Relaxed surfaces of Pd3AuBi2Sb6 (R-3)

Miller indices refer to the conventional cell with roughly a = 9.5 Å, c = 11.3 Å. A slab's termination, or an adsorbate's site, needn't be the most stable one. Unless it was free, the lattice is the bulk crystal's, which may come from another functional.

A (10-11) slab (2 Au, 4 Bi, 6 Pd and 12 Sb atoms), relaxed in RPBE with the first 17 atoms held:
24
Lattice="6.7427 0 0 -0.1792 6.7403 0 0 0 26.352" pbc="T T F"
Bi 1.055 0.547 5.965
Sb 4.351 1.798 6.301
Pd -0.057 2.795 7.15
Pd 3.149 6.22 7.181
Sb 2.428 3.649 7.569
Bi 5.764 5.404 7.583
Sb 2.039 0.301 9.369
Sb 5.42 2.004 9.413
Au 2.834 2.91 10.252
Pd 6.115 6.28 10.252
Sb 0.247 3.816 11.091
Sb 3.628 5.519 11.134
Bi 0.497 0.51 12.718
Sb 3.808 2.141 12.835
Pd 6.295 3.002 13.62
Pd 2.834 6.372 13.62
Sb 2.039 3.863 14.406
Bi 5.327 5.445 14.522
Sb 2.799 0.402 16.245
Sb 6.16 2.107 16.191
Pd 0.117 6.367 16.763
Au 3.669 2.989 16.855
Sb 1.187 4.016 17.508
Sb 4.528 5.477 17.737

A (10-11) slab with O added as an adsorbate (2 Au, 4 Bi, 1 O, 6 Pd and 12 Sb atoms), relaxed in RPBE with the first 18 atoms held:
25
Lattice="6.7427 0 0 -0.1792 6.7403 0 0 0 26.352" pbc="T T F"
Sb 4.541 5.491 6.105
Sb 1.205 4.028 6.345
Au 3.689 2.999 6.986
Pd 0.133 6.383 7.077
Sb 2.813 0.412 7.604
Sb 6.174 2.121 7.66
Bi 5.35 5.494 9.329
Sb 2.039 3.863 9.446
Pd 6.295 3.002 10.232
Pd 2.834 6.372 10.232
Sb 3.808 2.141 11.017
Bi 0.497 0.51 11.134
Sb 3.628 5.519 12.718
Sb 0.247 3.816 12.761
Au 2.834 2.91 13.6
Pd 6.115 6.28 13.6
Sb 5.42 2.004 14.439
Sb 2.039 0.301 14.483
Sb 2.13 3.779 16.226
Bi 5.626 5.371 16.237
Pd 3.017 6.254 16.71
Pd 6.504 2.702 16.758
O 3.202 3.059 17.772
Bi 0.924 0.438 17.937
Sb 4.444 1.482 17.968

A (10-11) slab with O added as an adsorbate (2 Au, 4 Bi, 1 O, 6 Pd and 12 Sb atoms), relaxed in RPBE with the first 17 atoms held:
25
Lattice="6.7427 0 0 -0.1792 6.7403 0 0 0 26.352" pbc="T T F"
Bi 1.055 0.547 5.965
Sb 4.351 1.798 6.301
Pd -0.057 2.795 7.15
Pd 3.149 6.22 7.181
Sb 2.428 3.649 7.569
Bi 5.764 5.404 7.583
Sb 2.039 0.301 9.369
Sb 5.42 2.004 9.413
Au 2.834 2.91 10.252
Pd 6.115 6.28 10.252
Sb 0.247 3.816 11.091
Sb 3.628 5.519 11.134
Bi 0.497 0.51 12.718
Sb 3.808 2.141 12.835
Pd 6.295 3.002 13.62
Pd 2.834 6.372 13.62
Sb 2.039 3.863 14.406
Bi 5.312 5.447 14.523
Sb 2.491 0.576 16.135
Sb 6.025 2.136 16.183
Au 3.529 3.071 16.8
Pd -0.094 6.366 16.792
Sb 1.048 4.014 17.54
O 3.165 6.524 17.782
Sb 4.635 5.207 18.099

A (10-11) slab (2 Au, 4 Bi, 6 Pd and 12 Sb atoms), relaxed in RPBE with the first 18 atoms held:
24
Lattice="6.7427 0 0 -0.1792 6.7403 0 0 0 26.352" pbc="T T F"
Sb 4.541 5.491 6.105
Sb 1.205 4.028 6.345
Au 3.689 2.999 6.986
Pd 0.133 6.383 7.077
Sb 2.813 0.412 7.604
Sb 6.174 2.121 7.66
Bi 5.35 5.494 9.329
Sb 2.039 3.863 9.446
Pd 6.295 3.002 10.232
Pd 2.834 6.372 10.232
Sb 3.808 2.141 11.017
Bi 0.497 0.51 11.134
Sb 3.628 5.519 12.718
Sb 0.247 3.816 12.761
Au 2.834 2.91 13.6
Pd 6.115 6.28 13.6
Sb 5.42 2.004 14.439
Sb 2.039 0.301 14.483
Sb 2.358 3.627 16.281
Bi 5.698 5.4 16.251
Pd 6.622 2.781 16.721
Pd 3.076 6.185 16.694
Sb 4.29 1.757 17.532
Bi 0.978 0.52 17.899

A (10-11) slab with OH added as an adsorbate (2 Au, 4 Bi, 1 H, 1 O, 6 Pd and 12 Sb atoms), relaxed in RPBE with the first 18 atoms held:
26
Lattice="6.7427 0 0 -0.1792 6.7403 0 0 0 26.352" pbc="T T F"
Sb 4.541 5.491 6.105
Sb 1.205 4.028 6.345
Au 3.689 2.999 6.986
Pd 0.133 6.383 7.077
Sb 2.813 0.412 7.604
Sb 6.174 2.121 7.66
Bi 5.35 5.494 9.329
Sb 2.039 3.863 9.446
Pd 6.295 3.002 10.232
Pd 2.834 6.372 10.232
Sb 3.808 2.141 11.017
Bi 0.497 0.51 11.134
Sb 3.628 5.519 12.718
Sb 0.247 3.816 12.761
Au 2.834 2.91 13.6
Pd 6.115 6.28 13.6
Sb 5.42 2.004 14.439
Sb 2.039 0.301 14.483
Sb 2.144 3.697 16.267
Bi 5.511 5.429 16.267
Pd 6.442 2.826 16.828
Pd 2.889 6.235 16.823
Sb 4.073 1.855 17.581
Bi 0.752 0.528 17.972
O 3.74 2.019 19.587
H 4.27 2.752 19.945

A (10-11) slab with OH added as an adsorbate (2 Au, 4 Bi, 1 H, 1 O, 6 Pd and 12 Sb atoms), relaxed in RPBE with the first 17 atoms held:
26
Lattice="6.7427 0 0 -0.1792 6.7403 0 0 0 26.352" pbc="T T F"
Bi 1.055 0.547 5.965
Sb 4.351 1.798 6.301
Pd -0.057 2.795 7.15
Pd 3.149 6.22 7.181
Sb 2.428 3.649 7.569
Bi 5.764 5.404 7.583
Sb 2.039 0.301 9.369
Sb 5.42 2.004 9.413
Au 2.834 2.91 10.252
Pd 6.115 6.28 10.252
Sb 0.247 3.816 11.091
Sb 3.628 5.519 11.134
Bi 0.497 0.51 12.718
Sb 3.808 2.141 12.835
Pd 6.295 3.002 13.62
Pd 2.834 6.372 13.62
Sb 2.039 3.863 14.406
Bi 5.309 5.458 14.542
Sb 5.938 2.069 16.202
Sb 2.609 0.378 16.258
Au 3.454 2.967 16.944
Pd -0.075 6.346 16.893
Sb 0.945 3.963 17.621
Sb 4.31 5.464 17.803
O 0.55 3.785 19.609
H 1.023 3.017 19.975

A (10-11) slab (2 Au, 4 Bi, 6 Pd and 12 Sb atoms), relaxed in r2SCAN with the first 12 atoms held:
24
Lattice="6.633 0 0 -0.1275 6.6317 0 0 0 26.1455" pbc="T T F"
Bi 5.405 5.51 10.527
Sb 2.135 3.904 10.633
Pd 6.314 3.056 11.406
Pd 2.934 6.372 11.406
Sb 3.86 2.208 12.179
Bi 0.591 0.602 12.285
Sb 0.39 3.868 13.888
Sb 3.735 5.55 13.86
Au 2.934 2.991 14.721
Pd 6.187 6.307 14.721
Sb 2.133 0.431 15.582
Sb 5.477 2.114 15.554
Sb 4.512 5.5 7.356
Sb 1.206 4.067 7.521
Au 3.629 3.068 8.258
Pd 0.181 6.387 8.295
Sb 2.77 0.513 8.825
Sb 6.1 2.212 8.857
Bi 5.771 5.437 17.336
Sb 2.478 3.734 17.361
Pd 0.035 2.883 17.794
Pd 3.216 6.252 17.755
Sb 4.358 1.907 18.599
Bi 1.096 0.64 18.928

A (10-10) slab (4 Au, 8 Bi, 12 Pd and 24 Sb atoms), relaxed in r2SCAN with the first 20 atoms held:
48
Lattice="9.4702 0 0 0 11.2655 0 0 0 24.6609" pbc="T T F"
Sb 1.209 0.454 10.705
Sb 8.25 3.301 10.698
Bi 4.735 1.494 11.331
Sb 2.305 4.209 11.324
Pd 0 5.633 11.331
Au 4.735 5.633 11.331
Sb 7.165 7.057 11.337
Bi 4.735 9.772 11.331
Sb 1.221 7.964 11.963
Sb 8.261 10.812 11.957
Pd 2.368 1.878 12.698
Pd 7.103 1.878 12.698
Sb 5.945 4.209 13.438
Sb 3.515 7.057 13.432
Bi 0 2.262 14.065
Bi 0 5.249 14.065
Sb 7.04 7.964 14.058
Au 0 9.388 14.065
Pd 4.735 9.388 14.065
Sb 2.43 10.812 14.071
Sb 5.919 9.148 7.466
Pd 2.056 5.582 7.716
Sb 3.547 10.767 8.017
Sb 6.991 0.436 8.418
Bi 0.073 9.208 8.387
Sb 2.31 3.179 8.603
Bi 9.038 6.203 8.625
Au 9.392 1.787 8.738
Pd 4.687 1.859 8.658
Pd 6.161 6.861 8.818
Sb 5.925 4.193 9.204
Sb 3.542 7.097 9.168
Pd 2.35 9.399 10.007
Pd 7.149 9.419 9.973
Sb 3.407 3.43 14.63
Sb 6.153 0.357 14.763
Pd 7.097 5.587 15.431
Pd 2.409 5.746 15.471
Sb 8.635 11.055 16.109
Sb 0.845 7.842 16.179
Au 5.14 2.263 16.428
Bi 3.754 8.276 16.477
Sb 2.725 0.979 16.629
Pd 0.335 2.13 16.727
Sb 7.516 3.401 17.114
Bi 4.778 5.291 17.088
Sb 1.268 4.496 17.588
Sb 8.299 6.169 17.762

A (3-2-12) slab (4 Au, 8 Bi, 12 Pd and 24 Sb atoms), relaxed in r2SCAN with the first 18 atoms held:
48
Lattice="9.2898 0 0 0.1821 11.5606 0 0 0 25.3231" pbc="T T F"
Sb 4.461 2.521 11.243
Sb 6.811 8.242 11.309
Pd 4.554 9.735 11.304
Au 9.199 9.735 11.304
Sb 2.297 11.229 11.299
Sb 4.465 5.389 11.364
Sb 7.862 0.643 12.015
Bi 1.025 3.451 12.024
Pd 2.14 5.894 12.662
Pd 6.785 5.894 12.662
Bi 3.255 8.338 13.299
Sb 5.709 11.146 13.308
Sb 1.984 0.56 14.024
Au 4.372 2.054 14.019
Pd 9.017 2.054 14.019
Sb 6.76 3.547 14.014
Sb 9.106 6.4 13.959
Sb 9.109 9.268 14.08
Bi 3.403 1.542 7.29
Sb 5.852 3.23 7.75
Sb 2.39 4.238 8.421
Sb 9.053 1.661 8.546
Au 4.775 5.607 8.665
Sb 7.165 7.006 8.674
Sb 0.471 10.424 8.669
Pd 0.215 5.754 8.835
Pd 3.161 10.853 8.842
Bi 5.898 11.109 9.032
Sb 3.636 8.238 9.243
Pd 2.186 2.005 9.929
Pd 6.745 1.965 9.944
Bi 7.842 4.442 10.549
Sb 1.255 7.335 10.604
Bi 5.861 7.436 14.749
Sb 3.101 4.522 14.815
Pd 2.066 9.752 15.411
Pd 6.784 9.982 15.476
Sb 0.334 3.992 15.871
Bi 8.425 0.422 16.205
Sb 5.341 0.876 16.379
Pd 3.973 6.45 16.426
Pd 7.141 2.94 16.465
Au 8.478 6.481 16.767
Sb 4.381 9.323 16.807
Sb 1.659 7.568 17.05
Sb 6.108 5.2 17.257
Sb 7.707 8.875 17.792
Bi 1.157 10.208 18.123

A (21-31) slab (8 Au, 16 Bi, 24 Pd and 48 Sb atoms), relaxed in r2SCAN with the first 44 atoms held:
96
Lattice="6.633 0 0 -0.7653 29.4245 0 0 0 26.4151" pbc="T T F"
Bi 5.66 1.706 11.317
Sb 3.987 5.423 11.291
Sb 3.862 9.165 11.286
Bi 5.277 16.419 11.317
Sb 3.605 20.136 11.291
Sb 3.48 23.877 11.286
Sb 5.477 12.781 11.358
Sb 5.095 27.493 11.358
Pd 3.189 2.872 11.713
Pd 6.314 10.228 11.713
Pd 2.806 17.584 11.713
Pd 5.931 24.94 11.713
Sb 2.391 0.321 12.135
Bi 0.718 4.038 12.109
Sb 0.518 7.676 12.069
Sb 2.133 11.292 12.141
Sb 2.008 15.033 12.135
Bi 0.335 18.75 12.109
Sb 0.135 22.388 12.069
Sb 1.75 26.004 12.141
Au 3.061 7.268 13.208
Pd 6.187 14.624 13.208
Au 2.679 21.98 13.208
Pd 5.804 29.337 13.208
Sb 3.99 3.245 14.275
Sb 5.605 6.861 14.346
Bi 5.405 10.499 14.306
Sb 3.732 14.216 14.28
Sb 3.607 17.957 14.275
Sb 5.222 21.573 14.346
Bi 5.022 25.211 14.306
Sb 3.35 28.928 14.28
Pd 6.442 4.308 14.702
Pd 2.934 11.664 14.702
Pd 6.059 19.02 14.702
Pd 2.551 26.377 14.702
Sb 0.645 1.756 15.057
Sb 2.261 5.371 15.129
Sb 2.135 9.113 15.124
Bi 0.463 12.83 15.098
Sb 0.263 16.468 15.057
Sb 1.878 20.084 15.129
Sb 1.753 23.825 15.124
Bi 0.08 27.542 15.098
Au 3.861 4.582 8.128
Sb 3.112 11.48 8.096
Bi 4.891 22.012 8.133
Sb 6.436 3.946 8.265
Bi 5.061 7.445 8.296
Sb 5.417 18.7 8.346
Sb 4.54 0.204 8.43
Sb 1.128 13.815 8.364
Sb 3.196 25.728 8.438
Sb 4.598 15.062 8.565
Pd 5.517 12.546 8.789
Pd 0.256 1.388 8.891
Pd 2.768 8.966 8.927
Pd 0.198 16.5 8.927
Bi 0.164 10.071 8.98
Sb 2.681 17.67 9.045
Pd 2.563 23.214 8.95
Bi -0.563 24.993 8.955
Sb 2.758 2.346 9.138
Sb 2.089 6.355 9.136
Sb 1.833 20.616 9.073
Sb 0.153 28.159 9.101
Pd 6.371 5.853 10.248
Pd 6.027 20.557 10.223
Au 2.963 13.22 10.332
Au 2.617 27.847 10.259
Au 3.156 1.337 16.093
Au 2.717 16.062 16.148
Pd 6.402 8.701 16.197
Pd 5.993 23.386 16.168
Sb 3.968 8.437 17.295
Sb 3.186 11.779 17.342
Sb 5.172 15.774 17.305
Sb 3.627 22.951 17.299
Sb 2.804 26.824 17.314
Bi 6.027 4.595 17.423
Pd 3.39 5.721 17.44
Bi 5.696 18.879 17.444
Pd 5.813 13.014 17.525
Pd 2.952 20.38 17.475
Pd 5.281 27.736 17.487
Pd 0.699 2.133 17.605
Sb 1.553 14.177 17.907
Sb 5.057 0.928 18.045
Sb 0.4 10.689 17.999
Sb 1.959 18.031 18.041
Sb 0.938 29.011 17.971
Bi 1.11 7.155 18.123
Bi 0.639 21.862 18.218
Sb 5.768 25.228 18.189
Sb 3.084 3.207 18.284
Au 1.712 24.584 18.299
